Relaxed point defects in ZnMoO4 (P2/c)

Each is one defect in a periodic cell, named by the atoms that it adds and removes. Nearby atoms may have rearranged, and its site needn't be the most stable one. Unless it was free, the lattice is the bulk crystal's, which may come from another functional.

One O vacancy (Mo16O63Zn16, net moment 2 μB), relaxed in r2SCAN+rVV10+U:
95
Lattice="9.3229 -5.7027 0.0026 -18.6458 0 -0.0052 0.016 5.7027 -9.7302" pbc="T T T"
O -8.018 2.251 -9.469
O -12.674 2.248 -9.438
O -3.305 2.264 -9.44
O 1.329 2.285 -9.406
O -12.848 5.009 -9.279
O -8.158 4.98 -9.267
O -3.485 4.998 -9.28
O -17.52 5.112 -9.195
Zn -9.408 1.129 -8.673
Zn -4.642 1.071 -8.551
Zn 0.026 1.057 -8.517
Zn 4.658 1.055 -8.487
Mo -11.644 3.946 -8.521
Mo -6.95 3.9 -8.497
Mo -2.286 3.943 -8.51
Mo -16.325 3.973 -8.511
O -1.124 -0.685 -7.769
O 3.559 -0.68 -7.764
O 8.243 -0.656 -7.762
O -5.829 -0.646 -7.737
O -5.952 2.255 -7.732
O -10.592 2.262 -7.622
O -1.281 2.274 -7.584
O 3.36 2.293 -7.581
O -7.986 3.438 -7.011
O -17.332 3.494 -6.993
O -12.638 3.45 -6.999
O -3.312 3.472 -7
O -12.799 0.704 -6.852
O -3.49 0.698 -6.876
O 1.156 0.71 -6.844
Zn -9.384 -1.149 -6.061
Zn 0.026 -1.062 -6.103
Zn -4.655 -1.031 -6.073
Zn 4.693 -1.022 -6.091
Mo -11.604 1.769 -6.083
Mo -2.325 1.765 -6.082
Mo 2.353 1.778 -6.08
Mo -6.748 1.914 -5.967
O -10.343 0.69 -5.41
O -5.663 0.607 -5.283
O -1.131 0.688 -5.334
O 3.544 0.697 -5.333
O -5.95 -2.271 -5.158
O -1.272 -2.272 -5.172
O 8.013 -2.28 -5.132
O 3.383 -2.186 -5.128
O -12.614 2.2 -4.573
O -17.334 2.277 -4.594
O -3.341 2.254 -4.576
O -8.143 -0.64 -4.513
O -7.972 2.309 -4.477
O -12.819 -0.681 -4.42
O -3.47 -0.74 -4.415
O 1.123 -0.64 -4.408
Mo -6.993 -1.741 -3.686
Zn -13.987 1.042 -3.652
Zn -9.266 1.068 -3.67
Zn -0.002 1.087 -3.656
Mo -11.648 -1.763 -3.639
Mo -2.286 -1.787 -3.645
Mo 2.245 -1.753 -3.606
Zn -4.672 1.064 -3.648
O -10.44 -0.691 -2.909
O -5.802 -0.707 -2.881
O -1.118 -0.686 -2.902
O 3.519 -0.7 -2.91
O -5.975 -3.446 -2.758
O -1.282 -3.464 -2.727
O 3.358 -3.425 -2.664
O 7.986 -3.445 -2.73
O -8.027 -2.234 -2.201
O -3.319 -2.257 -2.135
O -12.683 -2.239 -2.134
O 1.295 -2.202 -2.077
O -17.522 0.713 -1.984
O -12.832 0.695 -1.981
O -8.168 0.709 -1.96
O -3.564 0.698 -1.996
Mo -6.981 -3.916 -1.244
Mo -2.314 -3.935 -1.221
Mo 2.346 -3.927 -1.186
Mo 6.935 -3.918 -1.236
Zn -9.301 -1.056 -1.198
Zn -4.656 -1.083 -1.22
Zn -14.013 -1.038 -1.239
Zn -0.018 -1.003 -1.192
O -5.804 -5.015 -0.501
O -1.126 -5.015 -0.458
O 8.131 -5.032 -0.522
O 3.526 -5.006 -0.428
O -5.998 -2.252 -0.352
O -10.651 -2.257 -0.304
O -1.284 -2.249 -0.286
O 3.329 -2.211 -0.273
